Relaxed structures from a DFT study of interstitial H near the interface of SiO2 on Si(001) under 1.5% biaxial compression

They can include metastable forms and reference structures, such as a clean host or a free molecule. Learned potentials proposed many of the starting structures, and made any amorphous part.

A periodic cell (H7O69Si133, net moment 1 μB), relaxed in r2SCAN:
209
Lattice="10.7253 0 0 0 10.7253 0 0.5164 0.1638 30.357" pbc="T T T"
O 2.764 8.069 0.129
O 8.179 2.671 0.221
Si 4.347 4.031 0.609
Si 1.614 6.986 0.59
Si 3.879 9.185 0.605
Si 1.263 1.3 0.714
Si 7.134 1.524 0.773
Si 9.294 3.732 0.806
Si 7.32 7.257 0.768
Si 8.989 8.958 0.764
Si 2.76 5.308 1.83
Si 2.795 0.053 1.963
Si 8.2 5.44 1.977
Si 0.09 8.087 1.983
Si 5.479 8.088 1.955
Si 5.589 2.727 2.07
Si 8.17 10.679 2.127
Si 10.748 2.584 2.191
Si 1.461 4.025 3.344
Si 4.133 6.65 3.263
Si 4.16 1.369 3.359
Si 6.883 4.103 3.421
Si 9.566 6.695 3.405
Si 1.439 9.439 3.359
Si 6.722 9.419 3.441
Si 9.475 1.248 3.555
Si 2.805 2.699 4.736
Si 5.458 5.391 4.742
Si 2.805 8.033 4.66
Si 8.147 8.046 4.731
Si 5.44 0.043 4.814
Si 8.157 2.697 4.806
Si 0.158 5.354 4.775
Si 0.147 10.687 4.859
Si 4.146 4.035 6.127
Si 9.53 4.014 6.149
Si 1.496 6.721 6.111
Si 6.802 6.724 6.122
Si 4.098 9.372 6.118
Si 1.479 1.36 6.16
Si 6.805 1.373 6.176
Si 9.48 9.352 6.164
Si 0.13 2.686 7.543
Si 5.471 2.709 7.534
Si 8.14 5.348 7.467
Si 2.829 5.393 7.508
Si 0.127 8.022 7.501
Si 5.468 8.067 7.505
Si 2.788 10.714 7.524
Si 8.163 10.739 7.526
Si 9.509 1.344 8.924
Si 4.125 1.358 8.88
Si 1.494 4.039 8.879
Si 6.836 4.033 8.902
Si 4.163 6.72 8.916
Si 9.497 6.688 8.861
Si 1.444 9.368 8.903
Si 6.795 9.415 8.891
H 10.689 7.074 10.223
Si 8.145 8.036 10.216
Si 2.825 2.705 10.281
Si 8.171 2.7 10.297
Si 5.514 5.375 10.284
Si 10.883 5.356 10.281
Si 2.805 8.053 10.292
Si 10.851 10.714 10.287
Si 5.464 10.777 10.264
Si 1.49 1.346 11.638
Si 9.486 9.335 11.606
Si 4.135 9.445 11.649
Si 6.79 1.375 11.674
Si 4.2 4.021 11.67
Si 9.53 4.043 11.677
Si 1.535 6.646 11.692
Si 6.857 6.718 11.656
Si 10.907 2.688 13.012
Si 10.804 7.951 12.963
Si 5.51 8.106 12.964
Si 8.106 10.669 12.95
Si 5.496 2.727 13.13
Si 2.926 5.354 13.086
Si 8.2 5.387 13.061
Si 2.814 10.771 13.075
Si 9.46 1.299 14.228
Si 1.418 9.295 14.262
Si 1.565 3.991 14.412
Si 4.262 6.794 14.395
Si 6.799 9.383 14.428
Si 4.146 1.384 14.532
Si 6.877 4.104 14.499
Si 9.526 6.696 14.491
Si 10.741 10.59 15.552
Si 8.252 2.639 15.705
Si 2.788 8.073 15.677
Si 10.946 5.326 15.763
Si 5.729 5.684 15.848
Si 8.155 8.07 15.832
Si 3.026 2.913 15.946
Si 5.498 10.737 15.853
O 1.092 0.875 16.268
Si 9.962 3.607 16.962
Si 7.149 1.14 17.119
Si 4.192 4.554 17.057
Si 1.785 6.489 17.06
Si 3.925 9.508 17.091
Si 9.296 9.613 17.103
Si 0.824 1.977 17.428
O 2.343 2.564 17.46
Si 6.833 7.035 17.483
O 2.997 5.539 17.605
O 8.232 10.746 17.636
H 3.013 10.448 17.797
H 9.559 3.977 18.327
O 6.64 1.943 18.443
O 4.949 3.97 18.372
O 1.126 7.143 18.393
O 9.863 8.878 18.455
Si 5.274 8.415 18.607
O 10.998 1.182 18.726
Si 6.225 3.346 19.123
O 7.484 4.371 19.156
O 9.479 6.313 19.163
Si 10.511 7.568 19.167
Si 7.9 5.936 19.357
O 5.878 9.69 19.476
O 4.649 7.394 19.745
Si 10.721 1.231 20.315
O 5.764 3.077 20.631
O 9.142 1.174 20.716
O 10.935 7.982 20.669
O 0.616 2.61 20.842
O 7.636 6.263 20.942
O 0.696 10.63 20.938
O 4.508 0.791 20.989
Si 5.52 10.259 20.957
O 3.18 3.007 21.261
Si 4.455 7.53 21.354
Si 4.616 2.332 21.48
Si 10.782 9.295 21.596
O 6.88 10.769 21.639
O 1.441 4.92 21.73
O 2.935 7.153 21.736
Si 1.688 3.308 21.813
O 4.814 9.053 21.778
O 9.188 9.526 21.812
Si 8.448 0.239 21.856
O 5.41 6.528 22.178
Si 6.923 6.016 22.383
Si 2.239 6 22.625
O 6.933 4.46 22.849
O 5.113 2.483 23.018
O 0.785 9.082 23.009
O 8.659 0.891 23.314
O 1.425 2.694 23.283
O 3.382 5.158 23.402
O 7.594 6.878 23.581
Si 6.133 3.445 23.836
O 1.306 6.642 23.768
H 1.881 3.058 24.049
Si 0.646 8.039 24.227
O 9.836 7.748 24.544
O 7.131 2.513 24.689
Si 7.984 1.144 24.754
O 5.302 4.329 24.91
Si 3.851 5.025 24.932
Si 8.431 7.11 24.944
O 7.04 10.609 25.174
O 1.348 8.657 25.519
O 2.726 4.062 25.598
O 3.93 6.465 25.644
O 8.617 5.696 25.728
O 9.184 1.334 25.816
O 7.747 8.168 25.961
O 5.256 8.744 26.036
Si 6.733 9.399 26.211
H 2.817 10.556 26.298
O 0.723 2.613 26.462
Si 4.393 7.559 26.743
Si 2.077 9.38 26.761
Si 9.957 2.175 26.946
Si 2.004 3.477 26.917
Si 8.816 5.128 27.232
O 9.147 3.543 27.253
O 3.096 8.271 27.39
O 3.046 2.51 27.678
O 5.164 4.106 27.715
O 6.861 9.999 27.717
O 1.629 4.714 27.881
O 10.032 5.956 27.939
O 5.249 6.774 27.876
O 0.981 9.832 27.855
O 5.344 1.411 28.01
O 7.464 5.352 28.075
O 10.104 1.204 28.235
Si 4.504 2.749 28.323
Si 5.896 5.391 28.406
Si 6.083 0.195 28.793
Si 0.56 5.454 28.839
Si 10.796 10.628 28.917
O 9.71 9.601 29.545
O 1.326 6.652 29.6
O 5.005 10.013 29.593
H 7.562 7.188 29.69
O 7.114 0.869 29.827
O 4.392 3.01 29.919
O 10.719 4.381 29.9
O 5.68 5.276 30.017
H 2.284 2.449 30.113
O 0.94 0.359 30.196

A periodic cell (H7O69Si133, net moment 1 μB), relaxed in r2SCAN:
209
Lattice="10.7253 0 0 0 10.7253 0 0.5164 0.1638 30.357" pbc="T T T"
O 2.781 8.067 0.133
O 8.192 2.671 0.225
Si 4.365 4.033 0.611
Si 1.632 6.985 0.596
Si 3.895 9.184 0.607
Si 1.278 1.302 0.715
Si 7.149 1.523 0.779
Si 9.307 3.732 0.81
Si 7.341 7.259 0.77
Si 9.007 8.962 0.771
Si 2.782 5.309 1.837
Si 2.81 0.053 1.964
Si 8.216 5.441 1.983
Si 0.107 8.086 1.987
Si 5.5 8.09 1.955
Si 5.605 2.729 2.075
Si 8.187 10.683 2.135
Si 0.038 2.584 2.193
Si 1.477 4.025 3.345
Si 4.164 6.652 3.267
Si 4.174 1.37 3.361
Si 6.899 4.105 3.427
Si 9.583 6.695 3.409
Si 1.455 9.439 3.36
Si 6.738 9.42 3.447
Si 9.491 1.255 3.564
Si 2.82 2.699 4.738
Si 2.832 8.035 4.652
Si 8.165 8.047 4.734
Si 5.456 0.048 4.816
Si 8.174 2.708 4.817
Si 0.178 5.355 4.777
Si 5.481 5.391 4.757
Si 0.159 10.683 4.859
Si 4.161 4.032 6.133
Si 1.539 6.711 6.1
Si 6.826 6.732 6.139
Si 4.112 9.376 6.116
Si 1.486 1.361 6.156
Si 6.823 1.375 6.179
Si 9.549 4.029 6.165
Si 9.498 9.347 6.17
Si 0.138 2.678 7.547
Si 5.488 2.71 7.536
Si 2.837 5.376 7.516
Si 8.168 5.37 7.504
Si 0.164 8.011 7.488
Si 5.468 8.068 7.51
Si 2.798 10.72 7.518
Si 8.167 10.727 7.532
Si 9.506 1.337 8.924
Si 4.13 1.362 8.878
Si 1.49 4.028 8.891
Si 6.845 4.039 8.913
Si 4.161 6.718 8.916
Si 9.555 6.67 8.875
H 9.213 8.515 8.89
Si 1.453 9.378 8.896
Si 6.775 9.429 8.898
Si 8.167 8.072 10.207
Si 5.443 0.054 10.27
Si 2.825 2.698 10.277
Si 8.166 2.688 10.303
Si 10.874 5.331 10.281
Si 5.514 5.379 10.288
Si 2.801 8.06 10.283
Si 10.849 10.712 10.288
Si 1.49 1.341 11.639
Si 9.478 9.362 11.632
Si 6.769 1.378 11.675
Si 4.182 4.031 11.665
Si 9.53 4.022 11.677
Si 1.484 6.67 11.65
Si 6.858 6.71 11.668
Si 4.122 9.444 11.651
Si 10.892 2.668 13.015
Si 2.868 5.37 13.044
Si 10.784 7.96 12.969
Si 5.499 8.105 12.961
Si 8.08 10.677 12.963
Si 5.476 2.733 13.129
Si 8.196 5.369 13.059
Si 2.803 10.766 13.08
Si 9.443 1.294 14.24
Si 1.403 9.295 14.267
Si 1.544 3.992 14.398
Si 4.227 6.79 14.37
Si 6.779 9.378 14.433
Si 4.134 1.382 14.532
Si 6.862 4.101 14.497
Si 9.51 6.691 14.486
Si 10.725 10.586 15.56
Si 8.232 2.637 15.714
Si 2.772 8.068 15.676
Si 10.93 5.322 15.76
Si 5.701 5.683 15.829
Si 8.142 8.066 15.83
Si 3.01 2.915 15.934
Si 5.481 10.734 15.858
O 1.077 0.875 16.27
Si 9.945 3.606 16.964
Si 4.176 4.552 17.049
Si 7.133 1.134 17.125
Si 1.769 6.483 17.058
Si 3.908 9.501 17.094
Si 9.282 9.608 17.108
Si 0.81 1.98 17.427
O 2.328 2.571 17.45
Si 6.811 7.03 17.471
O 2.982 5.534 17.603
O 8.216 10.739 17.64
H 2.991 10.437 17.799
H 9.552 3.979 18.331
O 4.938 3.964 18.359
O 1.109 7.137 18.39
O 6.623 1.933 18.453
O 9.848 8.874 18.46
Si 5.262 8.411 18.608
O 10.993 1.187 18.729
Si 6.208 3.343 19.12
O 7.469 4.366 19.149
O 9.46 6.31 19.154
Si 10.495 7.561 19.166
Si 7.882 5.932 19.349
O 5.87 9.685 19.476
O 4.645 7.387 19.748
Si 10.714 1.225 20.317
O 5.743 3.087 20.629
O 9.134 1.163 20.713
O 10.922 7.971 20.669
O 0.605 2.601 20.857
O 7.621 6.261 20.934
O 0.688 10.62 20.931
O 4.507 0.79 20.988
Si 5.514 10.255 20.958
O 3.168 2.995 21.277
Si 4.449 7.525 21.357
Si 4.609 2.329 21.484
Si 10.777 9.286 21.595
O 6.875 10.758 21.642
O 1.433 4.912 21.741
O 2.93 7.143 21.736
Si 1.676 3.3 21.828
O 4.802 9.051 21.777
O 9.185 9.519 21.817
Si 8.443 0.231 21.858
O 5.407 6.532 22.187
Si 6.921 6.014 22.381
Si 2.236 5.993 22.63
O 6.932 4.458 22.845
O 5.117 2.477 23.019
O 0.79 9.075 23.003
O 8.658 0.888 23.313
O 1.411 2.691 23.299
O 3.383 5.152 23.403
O 7.601 6.872 23.577
Si 6.137 3.442 23.835
O 1.31 6.638 23.776
H 1.871 3.055 24.063
Si 0.65 8.039 24.227
O 9.839 7.753 24.542
O 7.137 2.513 24.689
Si 7.991 1.145 24.755
O 5.307 4.327 24.909
Si 3.858 5.025 24.933
Si 8.437 7.108 24.941
O 7.049 10.611 25.18
O 1.352 8.662 25.516
O 2.734 4.065 25.605
O 3.944 6.468 25.639
O 8.629 5.696 25.727
O 9.196 1.339 25.811
O 7.749 8.163 25.958
O 5.261 8.75 26.044
Si 6.741 9.399 26.215
H 2.829 10.553 26.3
O 0.736 2.613 26.47
Si 4.4 7.559 26.744
Si 2.084 9.378 26.759
Si 9.967 2.177 26.946
Si 2.018 3.476 26.925
Si 8.83 5.131 27.232
O 9.156 3.544 27.253
O 3.099 8.265 27.388
O 3.064 2.509 27.679
O 5.183 4.105 27.717
O 6.878 9.996 27.721
O 1.646 4.71 27.892
O 10.05 5.955 27.937
O 5.257 6.773 27.876
O 0.988 9.833 27.853
O 5.363 1.41 28.014
O 7.479 5.36 28.075
O 10.109 1.203 28.234
Si 4.522 2.749 28.326
Si 5.91 5.393 28.407
Si 6.099 0.193 28.798
Si 0.574 5.453 28.844
Si 10.807 10.63 28.916
O 1.34 6.65 29.607
O 9.724 9.604 29.552
O 5.019 10.012 29.594
H 7.585 7.19 29.692
O 7.128 0.866 29.834
O 4.41 3.011 29.921
O 10.728 4.383 29.903
O 5.696 5.278 30.018
H 2.301 2.457 30.121
O 0.958 0.366 30.189

A periodic cell (H7O69Si133, net moment 1 μB), relaxed in r2SCAN:
209
Lattice="10.7253 0 0 0 10.7253 0 0.5164 0.1638 30.357" pbc="T T T"
O 2.762 8.078 0.128
O 8.179 2.681 0.218
Si 4.341 4.037 0.605
Si 1.613 6.994 0.588
Si 3.876 9.194 0.603
Si 1.258 1.311 0.707
Si 7.133 1.534 0.769
Si 9.293 3.744 0.801
Si 7.308 7.275 0.752
Si 8.979 8.97 0.75
Si 2.761 5.317 1.832
Si 2.791 0.066 1.955
Si 8.195 5.462 1.959
Si 0.076 8.095 1.967
Si 5.475 8.1 1.955
Si 5.588 2.739 2.065
Si 8.169 10.69 2.122
Si 10.749 2.599 2.187
Si 1.46 4.037 3.347
Si 4.134 6.661 3.266
Si 1.419 9.45 3.335
Si 4.157 1.381 3.351
Si 6.879 4.133 3.4
Si 9.562 6.703 3.399
Si 6.721 9.43 3.438
Si 9.472 1.266 3.55
Si 2.774 8.04 4.631
Si 2.807 2.709 4.734
Si 5.466 5.404 4.75
Si 8.147 8.055 4.728
Si 5.435 0.055 4.803
Si 8.157 2.738 4.779
Si 0.154 5.365 4.778
Si 0.142 10.695 4.849
Si 1.474 1.365 6.149
Si 6.802 1.416 6.135
Si 4.146 4.048 6.128
Si 1.494 6.731 6.117
Si 6.823 6.732 6.137
Si 4.062 9.38 6.074
Si 9.53 4.027 6.157
Si 9.483 9.355 6.161
Si 5.405 8.063 7.445
Si 8.181 0.084 7.46
Si 0.135 2.686 7.539
Si 5.473 2.719 7.529
Si 2.823 5.391 7.515
Si 8.163 5.367 7.505
Si 0.129 8.036 7.513
Si 2.789 10.725 7.51
Si 6.559 9.671 8.638
Si 9.513 1.345 8.924
Si 4.115 1.373 8.869
Si 1.504 4.015 8.894
Si 6.845 4.03 8.906
Si 9.59 6.618 8.873
Si 4.163 6.721 8.919
Si 1.457 9.381 8.896
H 7.445 8.65 9.539
Si 5.419 0.094 10.279
Si 2.827 2.694 10.277
Si 8.174 2.688 10.304
Si 10.897 5.308 10.274
Si 5.52 5.368 10.282
Si 2.803 8.055 10.286
Si 10.86 10.713 10.283
Si 8.412 7.775 10.468
Si 1.506 1.324 11.645
Si 4.146 9.421 11.647
Si 6.79 1.371 11.678
Si 4.195 4.017 11.667
Si 9.552 4.006 11.68
Si 6.864 6.626 11.732
Si 1.497 6.653 11.652
Si 9.543 9.365 11.678
Si 10.908 2.648 13.021
Si 2.886 5.356 13.047
Si 10.83 7.946 12.999
Si 5.524 8.088 12.967
Si 8.09 10.662 12.965
Si 5.494 2.721 13.135
Si 8.218 5.31 13.105
Si 2.828 10.744 13.081
Si 9.462 1.269 14.245
Si 1.449 9.272 14.296
Si 1.562 3.976 14.402
Si 4.252 6.769 14.376
Si 6.803 9.36 14.441
Si 4.154 1.364 14.532
Si 6.881 4.055 14.537
Si 9.532 6.671 14.496
Si 10.749 10.564 15.566
Si 8.261 2.601 15.738
Si 2.813 8.046 15.7
Si 10.956 5.308 15.769
Si 5.723 5.661 15.839
Si 8.165 8.045 15.838
Si 3.03 2.896 15.936
Si 5.507 10.723 15.862
O 1.089 0.867 16.27
Si 9.969 3.594 16.975
Si 7.161 1.105 17.145
Si 4.197 4.528 17.055
Si 1.796 6.462 17.075
Si 3.94 9.493 17.105
Si 9.307 9.583 17.116
Si 0.831 1.967 17.434
O 2.351 2.55 17.454
Si 6.831 7.012 17.479
O 3.003 5.505 17.619
O 8.235 10.702 17.659
H 3.015 10.428 17.8
H 9.573 3.967 18.341
O 4.963 3.933 18.358
O 1.134 7.109 18.411
O 6.652 1.907 18.472
O 9.878 8.849 18.465
Si 5.287 8.402 18.617
O 11.01 1.168 18.732
Si 6.231 3.32 19.129
O 7.49 4.347 19.158
O 9.479 6.29 19.169
Si 10.518 7.538 19.18
Si 7.9 5.914 19.357
O 5.898 9.67 19.491
O 4.654 7.381 19.749
Si 10.726 1.21 20.32
O 5.759 3.073 20.636
O 9.145 1.15 20.714
O 10.935 7.956 20.683
O 0.615 2.588 20.856
O 7.628 6.251 20.938
O 0.7 10.607 20.937
O 4.519 0.779 20.991
Si 5.527 10.244 20.967
O 3.178 2.986 21.27
Si 4.452 7.518 21.357
Si 4.617 2.32 21.486
Si 10.787 9.275 21.604
O 1.44 4.903 21.735
O 2.932 7.138 21.733
O 6.884 10.75 21.657
Si 1.687 3.291 21.823
O 4.809 9.041 21.783
O 9.194 9.51 21.824
Si 8.455 0.223 21.863
O 5.407 6.518 22.182
Si 6.921 6.007 22.382
Si 2.24 5.985 22.626
O 6.936 4.452 22.847
O 5.116 2.473 23.023
O 0.796 9.068 23.014
O 8.671 0.886 23.315
O 1.427 2.682 23.296
O 3.388 5.146 23.398
O 7.59 6.872 23.578
Si 6.137 3.439 23.837
O 1.313 6.628 23.774
H 1.885 3.049 24.059
Si 0.648 8.024 24.231
O 9.835 7.733 24.533
O 7.14 2.51 24.688
Si 7.993 1.142 24.753
O 5.308 4.326 24.91
Si 3.858 5.023 24.929
Si 8.429 7.105 24.94
O 7.048 10.608 25.171
O 1.335 8.64 25.532
O 2.732 4.064 25.598
O 3.938 6.467 25.634
O 8.61 5.692 25.728
O 9.192 1.332 25.816
O 7.752 8.168 25.957
O 5.261 8.746 26.03
Si 6.738 9.4 26.208
H 2.814 10.548 26.276
O 0.726 2.62 26.456
Si 4.399 7.559 26.736
Si 2.078 9.376 26.758
Si 9.962 2.179 26.943
Si 2.008 3.48 26.915
Si 8.817 5.129 27.232
O 9.148 3.544 27.251
O 3.103 8.272 27.385
O 3.048 2.51 27.674
O 5.167 4.107 27.713
O 6.864 10.001 27.714
O 1.634 4.716 27.879
O 10.036 5.958 27.931
O 5.256 6.775 27.867
O 0.995 9.84 27.86
O 5.345 1.413 28.008
O 7.468 5.351 28.081
O 10.114 1.212 28.233
Si 4.505 2.751 28.321
Si 5.898 5.392 28.404
Si 6.086 0.198 28.791
Si 0.564 5.458 28.835
Si 10.799 10.633 28.915
O 9.705 9.608 29.531
O 1.33 6.656 29.595
O 5.009 10.016 29.591
H 7.54 7.212 29.676
O 7.116 0.876 29.823
O 4.387 3.015 29.915
O 10.72 4.388 29.895
O 5.674 5.282 30.013
H 2.273 2.452 30.094
O 0.931 0.362 30.204

A periodic cell (H7O69Si133, charge +1), relaxed in r2SCAN:
209
Lattice="10.7253 0 0 0 10.7253 0 0.5164 0.1638 30.357" pbc="T T T"
O 2.785 8.058 0.13
O 8.2 2.661 0.221
Si 4.365 4.025 0.596
Si 1.635 6.975 0.579
Si 3.9 9.175 0.591
Si 1.275 1.292 0.701
Si 7.154 1.512 0.762
Si 9.316 3.723 0.796
Si 7.338 7.245 0.756
Si 9.006 8.947 0.751
Si 2.783 5.3 1.826
Si 2.816 0.046 1.944
Si 5.499 8.077 1.944
Si 8.219 5.43 1.966
Si 0.108 8.074 1.97
Si 5.609 2.717 2.056
Si 8.193 10.668 2.117
Si 0.047 2.582 2.185
Si 4.174 1.364 3.343
Si 1.481 4.022 3.339
Si 4.162 6.638 3.258
Si 1.466 9.424 3.335
Si 6.906 4.088 3.405
Si 9.585 6.683 3.394
Si 6.742 9.408 3.428
Si 9.499 1.239 3.542
Si 2.821 8.015 4.645
Si 2.825 2.692 4.726
Si 5.484 5.368 4.734
Si 8.165 8.036 4.717
Si 5.455 0.035 4.792
Si 8.184 2.691 4.792
Si 0.174 5.346 4.772
Si 0.183 10.677 4.83
Si 1.496 1.35 6.144
Si 6.815 1.37 6.148
Si 4.162 4.026 6.122
Si 9.551 4.004 6.149
Si 1.517 6.71 6.109
Si 6.844 6.693 6.114
Si 9.527 9.334 6.129
Si 4.108 9.369 6.091
Si 8.23 0.04 7.464
Si 0.148 2.667 7.537
Si 5.505 2.712 7.523
Si 8.186 5.344 7.495
Si 2.831 5.368 7.509
Si 0.149 8.01 7.5
Si 5.436 8.008 7.462
Si 2.793 10.694 7.505
Si 7.025 9.191 8.667
Si 4.117 1.37 8.833
Si 9.519 1.341 8.933
Si 1.501 4.009 8.89
Si 6.848 4.036 8.907
Si 9.575 6.633 8.868
Si 4.152 6.7 8.927
Si 1.445 9.376 8.894
H 6.363 10.059 9.833
Si 8.231 7.958 10.23
Si 2.828 2.686 10.285
Si 8.167 2.697 10.302
Si 10.888 5.314 10.272
Si 5.511 5.364 10.288
Si 2.785 8.053 10.28
Si 10.855 10.712 10.292
Si 5.256 0.253 10.493
Si 9.467 9.365 11.613
Si 1.483 1.341 11.651
Si 4.173 4.032 11.675
Si 9.535 4.026 11.682
Si 1.473 6.667 11.655
Si 6.852 6.708 11.654
Si 4.067 9.411 11.712
Si 6.788 1.458 11.758
Si 10.887 2.671 13.027
Si 10.771 7.966 12.967
Si 5.513 8.101 12.974
Si 8.071 10.671 12.97
Si 2.858 5.374 13.052
Si 8.193 5.375 13.063
Si 2.771 10.776 13.122
Si 5.459 2.781 13.186
Si 9.437 1.292 14.245
Si 1.381 9.288 14.289
Si 1.541 3.994 14.411
Si 4.229 6.786 14.376
Si 6.778 9.382 14.45
Si 6.866 4.13 14.533
Si 9.505 6.697 14.492
Si 4.127 1.388 14.556
Si 10.715 10.591 15.579
Si 8.232 2.64 15.721
Si 2.773 8.067 15.677
Si 10.924 5.326 15.766
Si 8.145 8.072 15.843
Si 5.699 5.701 15.857
Si 5.475 10.737 15.871
Si 3.006 2.923 15.955
O 1.071 0.896 16.255
Si 9.943 3.609 16.974
Si 7.124 1.142 17.136
Si 4.171 4.561 17.072
Si 1.762 6.491 17.064
Si 3.899 9.503 17.1
Si 9.277 9.618 17.13
Si 0.806 1.98 17.437
O 2.323 2.572 17.462
Si 6.814 7.044 17.49
O 2.97 5.539 17.611
O 8.205 10.747 17.645
H 2.973 10.443 17.785
H 9.539 3.984 18.336
O 4.931 3.976 18.377
O 1.101 7.162 18.382
O 6.611 1.946 18.451
O 9.832 8.88 18.478
Si 5.257 8.421 18.62
O 10.982 1.167 18.72
Si 6.203 3.351 19.137
O 7.465 4.372 19.148
O 9.463 6.311 19.153
Si 10.492 7.569 19.18
Si 7.887 5.934 19.364
O 5.859 9.699 19.476
O 4.643 7.389 19.746
Si 10.716 1.221 20.317
O 5.745 3.085 20.641
O 9.137 1.161 20.712
O 10.926 7.974 20.677
O 0.613 2.604 20.825
O 7.629 6.262 20.943
O 0.696 10.621 20.932
O 4.506 0.79 21.001
Si 5.513 10.257 20.969
O 3.169 2.998 21.278
Si 4.447 7.521 21.36
Si 4.606 2.33 21.498
Si 10.785 9.291 21.607
O 6.88 10.754 21.64
O 1.431 4.913 21.732
O 2.928 7.141 21.732
Si 1.672 3.301 21.816
O 4.808 9.045 21.779
O 9.194 9.524 21.828
Si 8.448 0.234 21.863
O 5.406 6.519 22.176
Si 6.918 6.008 22.388
Si 2.235 5.989 22.627
O 6.936 4.451 22.846
O 5.114 2.478 23.03
O 0.803 9.077 23.011
O 8.658 0.9 23.312
O 1.391 2.683 23.28
O 3.383 5.148 23.397
O 7.587 6.87 23.584
Si 6.139 3.442 23.843
O 1.312 6.635 23.775
H 1.856 3.028 24.048
Si 0.65 8.033 24.229
O 9.835 7.745 24.522
O 7.135 2.512 24.7
Si 7.988 1.143 24.756
O 5.311 4.337 24.91
Si 3.855 5.021 24.928
Si 8.438 7.104 24.939
O 7.048 10.603 25.168
O 1.336 8.645 25.532
O 2.739 4.046 25.594
O 3.927 6.46 25.642
O 8.633 5.691 25.725
O 9.189 1.327 25.819
O 7.76 8.16 25.961
O 5.266 8.736 26.03
Si 6.744 9.391 26.202
H 2.821 10.549 26.278
O 0.734 2.599 26.461
Si 4.4 7.554 26.736
Si 2.087 9.376 26.755
Si 9.966 2.169 26.944
Si 2.016 3.464 26.911
Si 8.829 5.124 27.228
O 9.162 3.539 27.257
O 3.109 8.272 27.388
O 3.057 2.5 27.679
O 5.176 4.099 27.715
O 6.878 9.99 27.709
O 1.642 4.703 27.874
O 10.042 5.952 27.944
O 5.255 6.769 27.872
O 1.009 9.837 27.866
O 5.362 1.406 28.011
O 7.476 5.349 28.072
O 10.113 1.202 28.239
Si 4.516 2.742 28.317
Si 5.907 5.387 28.396
Si 6.102 0.187 28.782
Si 0.576 5.445 28.829
Si 10.806 10.625 28.913
O 9.721 9.589 29.536
O 1.346 6.64 29.596
O 5.027 10.004 29.586
H 7.58 7.173 29.68
O 7.133 0.853 29.824
O 4.405 3.001 29.917
O 10.745 4.375 29.9
O 5.694 5.273 30.012
H 2.293 2.436 30.094
O 0.929 0.351 30.213
